Relaxed surfaces of ScC (Pnma)

Miller indices refer to the conventional cell with roughly a = 5.9 Å, b = 4.7 Å, c = 7.0 Å. A slab's termination, or an adsorbate's site, needn't be the most stable one. Unless it was free, the lattice is the bulk crystal's, which may come from another functional.

A (210) slab (40 C and 40 Sc atoms), relaxed in PBEsol:
80
Lattice="7.0035 0 0 0 11.066 0 0 0 26.9725" pbc="T T F"
C 2.649 0.716 7.921
C 0.853 6.249 7.921
C 2.649 2.05 8.241
C 0.853 7.583 8.241
Sc 4.192 3.724 8.307
Sc 1.005 4.041 8.252
Sc 6.314 9.257 8.307
Sc 2.496 9.574 8.252
Sc 0.588 1.006 8.533
Sc 2.914 6.539 8.533
C 6.168 2.741 8.757
C 4.338 8.274 8.757
Sc 4.569 0.811 8.913
Sc 5.937 6.344 8.913
C 6.085 4.069 9.481
C 4.42 9.602 9.481
C 2.676 4.68 9.881
C 0.826 10.213 9.881
C 0.811 0.447 10.729
Sc 2.48 2.368 10.676
C 2.691 5.98 10.729
Sc 1.022 7.901 10.676
Sc 6.343 2.241 10.932
Sc 4.162 7.774 10.932
Sc 0.71 4.902 11.06
Sc 2.792 10.435 11.06
C 4.338 1.154 11.187
C 6.167 6.687 11.187
Sc 4.511 4.729 11.268
Sc 5.994 10.262 11.268
C 4.353 2.44 12.016
C 6.152 7.973 12.016
C 0.863 3.107 12.451
C 2.639 8.64 12.451
Sc 1.007 0.764 13.183
Sc 2.495 6.297 13.183
C 0.868 4.401 13.292
C 2.634 9.934 13.292
Sc 4.173 0.638 13.4
Sc 6.332 6.171 13.4
Sc 2.831 3.302 13.573
Sc 0.671 8.835 13.573
C 4.369 5.072 13.681
C 6.136 10.605 13.681
Sc 5.997 3.177 13.789
Sc 4.508 8.71 13.789
C 6.141 0.833 14.522
C 4.365 6.366 14.522
C 2.65 1.5 14.956
C 0.852 7.033 14.956
Sc 1.009 4.745 15.705
Sc 2.492 10.278 15.705
C 2.666 2.787 15.786
C 0.836 8.32 15.786
Sc 4.212 4.572 15.912
Sc 6.293 10.105 15.912
Sc 0.661 1.7 16.041
Sc 2.841 7.233 16.041
C 6.193 3.493 16.243
C 4.312 9.026 16.243
Sc 4.524 1.573 16.297
Sc 5.982 7.106 16.297
C 6.178 4.794 17.091
C 4.327 10.327 17.091
C 2.584 5.405 17.492
C 0.918 10.938 17.492
Sc 2.435 3.13 18.059
Sc 1.067 8.663 18.059
C 0.836 1.199 18.216
C 2.666 6.732 18.216
Sc 6.415 2.935 18.44
Sc 4.09 8.468 18.44
Sc 2.812 0.217 18.665
C 4.355 1.891 18.731
Sc 4.507 5.433 18.721
Sc 0.69 5.75 18.665
C 6.151 7.424 18.731
Sc 5.998 10.966 18.721
C 4.355 3.225 19.052
C 6.151 8.758 19.052

A (001) slab (16 C and 16 Sc atoms), relaxed in PBEsol:
32
Lattice="4.6695 0 0 0 5.9364 0 0 0 27.4429" pbc="T T F"
Sc 3.502 5.803 7.543
C 0.481 1.48 7.846
C 1.854 1.48 7.846
Sc 1.167 3.609 7.771
Sc 3.502 2.352 9.125
C 2.738 4.494 9.235
C 4.266 4.494 9.235
Sc 1.167 0.309 9.618
Sc 1.167 3.298 10.951
C 2.737 1.471 11.119
C 4.267 1.471 11.119
Sc 3.502 5.259 11.284
Sc 1.167 0.612 12.668
C 0.395 4.401 12.807
C 1.94 4.401 12.807
Sc 3.502 2.558 12.982
Sc 3.502 5.526 14.461
C 0.395 1.433 14.636
C 1.94 1.433 14.636
Sc 1.167 3.58 14.775
Sc 3.502 2.291 16.159
C 2.737 4.439 16.324
C 4.267 4.439 16.324
Sc 1.167 0.33 16.492
Sc 1.167 3.277 17.825
C 2.738 1.526 18.208
C 4.266 1.526 18.208
Sc 3.502 5.32 18.318
C 0.481 4.448 19.597
C 1.854 4.448 19.597
Sc 1.167 0.641 19.672
Sc 3.502 2.835 19.9

A (010) slab (24 C and 24 Sc atoms), relaxed in PBEsol:
48
Lattice="5.9364 0 0 0 7.0035 0 0 0 28.1085" pbc="T T F"
Sc 2.934 4.884 8.111
Sc 5.903 5.621 8.111
Sc 2.249 0.81 8.203
Sc 5.217 2.692 8.203
C 4.616 0.212 8.522
C 1.648 3.29 8.522
C 4.079 1.231 9.263
C 1.111 2.271 9.263
C 4.516 4.37 9.73
C 1.548 6.135 9.73
Sc 0.222 0.853 10.495
Sc 3.19 2.648 10.495
Sc 0.67 4.167 10.527
Sc 3.638 6.338 10.527
C 4.494 4.382 11.272
C 1.526 6.124 11.272
C 4.49 0.79 12.183
C 1.521 2.712 12.183
Sc 2.316 0.688 12.851
Sc 5.284 2.814 12.851
Sc 2.577 4.563 12.896
Sc 5.545 5.942 12.896
C 4.435 0.859 13.698
C 1.467 2.642 13.698
C 4.47 4.361 14.411
C 1.501 6.144 14.411
Sc 0.391 1.061 15.213
Sc 3.359 2.44 15.213
Sc 0.653 4.19 15.257
Sc 3.621 6.315 15.257
C 4.415 4.292 15.926
C 1.447 6.214 15.926
C 4.411 0.88 16.836
C 1.443 2.622 16.836
Sc 2.298 0.665 17.581
Sc 5.266 2.836 17.581
Sc 2.746 4.355 17.614
Sc 5.714 6.15 17.614
C 4.388 0.868 18.379
C 1.42 2.633 18.379
C 4.825 4.732 18.846
C 1.857 5.773 18.846
C 4.288 3.714 19.586
C 1.32 6.792 19.586
Sc 0.72 4.311 19.905
Sc 3.688 6.194 19.905
Sc 0.034 1.383 19.998
Sc 3.002 2.119 19.998

A (112) slab (40 C and 40 Sc atoms), relaxed in PBEsol:
80
Lattice="7.5528 0 0 -1.779 10.1454 0 0 0 27.1736" pbc="T T F"
C 1.597 1.262 7.892
C 6.572 3.889 7.928
Sc 0.69 5.395 8.057
C 0.617 0.389 8.28
Sc 3.298 2.727 8.277
C 5.656 2.945 8.279
Sc 6.044 8.288 8.352
Sc 5.752 0.507 8.469
Sc 2.951 7.39 8.64
Sc 1.029 9.794 8.643
C 2.875 5.022 8.77
C 0.606 7.505 8.796
Sc 5.206 5.225 8.92
Sc 0.371 2.607 9.048
C 1.926 4.137 9.494
C -0.443 6.696 9.535
C 4.316 8.769 9.877
C 3.848 1.158 9.988
Sc 5.454 2.739 10.647
Sc 0.462 0.144 10.799
C 2.89 0.281 10.821
C 3.396 7.867 10.77
Sc 3.06 5.551 10.97
Sc 0.939 7.934 11.004
Sc 0.104 4.872 11.115
Sc 5.531 7.272 11.169
C 0.046 2.341 11.279
Sc 2.506 2.495 11.33
C 5.243 4.908 11.277
Sc 3.251 10.032 11.457
C 6.653 1.473 12.122
C 4.303 4.028 12.124
C 1.429 6.111 12.505
C -0.887 8.684 12.526
Sc 2.575 0.084 13.168
Sc 3.3 7.629 13.329
C 0.49 5.242 13.366
C 5.72 7.798 13.377
Sc 0.236 2.908 13.457
Sc 5.614 5.3 13.513
Sc 4.826 2.19 13.661
Sc 2.651 4.582 13.716
C 2.397 2.248 13.808
C 2.941 9.837 13.796
Sc 5.361 10.006 13.845
Sc 0.312 7.406 14.006
C 1.995 8.952 14.647
C 1.458 1.379 14.669
C 6.137 3.462 15.05
C 3.786 6.017 15.052
Sc 5.41 7.603 15.717
Sc 0.381 4.995 15.843
C 5.196 2.582 15.896
C 2.841 5.149 15.894
Sc 4.909 0.218 16.005
Sc 2.783 2.618 16.059
Sc -0.174 1.939 16.204
Sc 0.169 9.702 16.17
C -0.003 7.209 16.353
Sc 2.425 7.346 16.374
C 5.265 9.768 16.404
Sc 4.986 4.751 16.526
C -0.961 6.332 17.186
C 4.345 8.867 17.297
C 3.33 0.794 17.638
C 0.961 3.353 17.679
Sc 2.516 4.883 18.126
Sc 5.233 2.265 18.254
C 0.012 2.468 18.404
C 0.502 10.13 18.378
Sc 7.488 0.1 18.534
Sc 0.079 7.841 18.53
Sc 4.688 6.983 18.705
Sc 2.616 9.348 18.822
C 4.783 4.545 18.895
Sc -0.412 4.763 18.896
C 2.27 7.101 18.894
Sc 2.197 2.095 19.116
C 3.868 3.601 19.245
C 1.29 6.228 19.281

A (111) slab (32 C and 32 Sc atoms), relaxed in PBEsol:
64
Lattice="7.5528 0 0 2.8869 7.9069 0 0 0 27.6084" pbc="T T F"
Sc 3.279 4.968 7.55
Sc 7.557 4.185 7.928
Sc 5.437 1.967 8.032
C 5.372 4.117 8.21
C 3.75 0.607 8.453
C 7.62 1.932 8.828
Sc 2.357 2.232 8.842
C 9.126 5.63 8.759
C 4.24 3.723 9.073
Sc 3.368 7.599 9.139
C 5.699 7.764 9.068
C 6.616 1.307 9.794
C 8.068 5.253 9.811
Sc 8.007 7.472 9.796
Sc 5.652 5.42 9.957
Sc 2.708 4.78 10.458
Sc 7.734 3.106 10.729
Sc 4.803 2.499 11.076
C 3.787 6.625 11.243
Sc 2.58 0.375 11.328
C 2.359 2.624 11.256
C 4.723 0.177 12.022
C 6.112 4.129 12.012
Sc 7.152 0.364 12.092
C 1.419 2.045 12.332
Sc 7.965 5.833 12.319
C 2.845 6.031 12.33
Sc 5 5.848 13.006
C 5.161 3.585 13.1
C 6.658 7.527 13.11
Sc 2.744 3.685 13.248
Sc 7.326 3.093 13.673
Sc 4.892 1.407 13.935
Sc 1.922 0.815 14.36
C 7.057 0.914 14.508
C 8.447 4.88 14.498
Sc 2.552 6.559 14.603
C 3.247 2.455 15.276
C 4.708 6.376 15.279
Sc 7.141 6.574 15.29
Sc 5.067 4.136 15.516
C 6.106 0.371 15.596
C 7.496 4.323 15.587
Sc 2.086 4.125 16.281
C 2.307 1.875 16.353
C 3.766 5.782 16.366
Sc 7.415 2 16.532
Sc 4.485 1.394 16.879
Sc 4.845 7.627 17.151
Sc 9.454 6.987 17.651
C 5.603 3.193 17.815
Sc 7.098 4.935 17.812
C 7.037 7.153 17.797
C 0.426 0.777 18.536
C 1.854 4.643 18.541
Sc 4.185 4.807 18.47
Sc 2.309 2.267 18.766
C 4.598 2.568 18.781
C 5.98 6.777 18.85
C 8.468 3.893 19.155
C 6.847 0.382 19.399
Sc 6.782 2.533 19.577
Sc 4.662 0.315 19.681
Sc 4.274 7.439 20.058
